Relaxed structures: PtSSe on Mo0.75W0.25S2

In the stack, the two sheets are strained by up to about 3% to share a cell.

The stack (Mo12Pt13S45Se13W4), relaxed in r2SCAN+rVV10:
87
Lattice="12.8519 0 0 -6.426 11.1301 0 0 0 23.1421" pbc="T T F"
S 0.004 1.857 7.015
S 3.21 1.857 7.017
S 6.431 1.857 7.014
S 9.636 1.857 7.017
S -1.608 4.637 7.011
S 1.607 4.632 7.014
S 4.819 4.638 7.013
S 8.032 4.633 7.014
S -3.21 7.422 7.012
S -0.004 7.422 7.013
S 3.217 7.421 7.013
S 6.422 7.422 7.017
S -4.82 10.204 7.012
S -1.606 10.199 7.011
S 1.607 10.203 7.01
S 4.82 10.198 7.014
Mo -1.607 2.789 8.56
W 1.607 2.782 8.561
Mo 4.821 2.789 8.56
W 8.033 2.783 8.561
Mo -3.209 5.563 8.556
Mo -0.007 5.561 8.556
Mo 3.218 5.56 8.558
Mo 6.42 5.562 8.56
W -1.606 8.348 8.554
W 4.819 8.347 8.561
Mo -4.82 8.356 8.558
Mo 1.607 8.352 8.555
Mo -6.421 11.127 8.56
Mo -3.217 11.128 8.557
Mo 0.008 11.127 8.555
Mo 3.208 11.126 8.559
S 0.003 1.857 10.106
S 3.213 1.857 10.107
S 6.433 1.855 10.104
S 9.636 1.856 10.108
S -1.612 4.641 10.102
S 1.604 4.633 10.102
S 4.818 4.637 10.109
S 8.032 4.637 10.105
S -3.21 7.426 10.095
S -0.006 7.42 10.094
S 3.214 7.416 10.102
S 6.423 7.423 10.107
S -4.817 10.206 10.104
S -1.601 10.199 10.094
S 1.607 10.198 10.099
S 4.821 10.197 10.105
Se 11.184 0.742 13.538
Se 1.792 1.596 13.539
Se 5.25 2.456 13.539
Se 8.713 3.309 13.539
Se -0.674 4.164 13.541
Se 2.786 5.022 13.54
Se 6.241 5.875 13.538
Se -3.15 6.729 13.545
Se 0.313 7.591 13.547
Se 3.771 8.449 13.54
Se 7.227 9.299 13.54
Se -2.165 10.158 13.546
Se 1.296 11.02 13.543
Pt 0.309 0.17 14.918
Pt 3.77 1.028 14.92
Pt 7.229 1.884 14.92
Pt 10.691 2.738 14.918
Pt 1.3 3.595 14.919
Pt 4.759 4.451 14.92
Pt 8.218 5.306 14.92
Pt -1.173 6.163 14.922
Pt 2.289 7.019 14.92
Pt 5.747 7.875 14.919
Pt -3.645 8.732 14.921
Pt -0.184 9.588 14.922
Pt 3.277 10.445 14.919
S 5.747 0.456 16.164
S 9.207 1.313 16.163
S -0.184 2.168 16.163
S 3.277 3.024 16.164
S 6.735 3.881 16.164
S -2.656 4.736 16.164
S 0.806 5.592 16.164
S 4.264 6.448 16.164
S 7.722 7.304 16.164
S -1.668 8.161 16.164
S 1.794 9.017 16.163
S 5.252 9.873 16.163
S -4.14 10.729 16.163
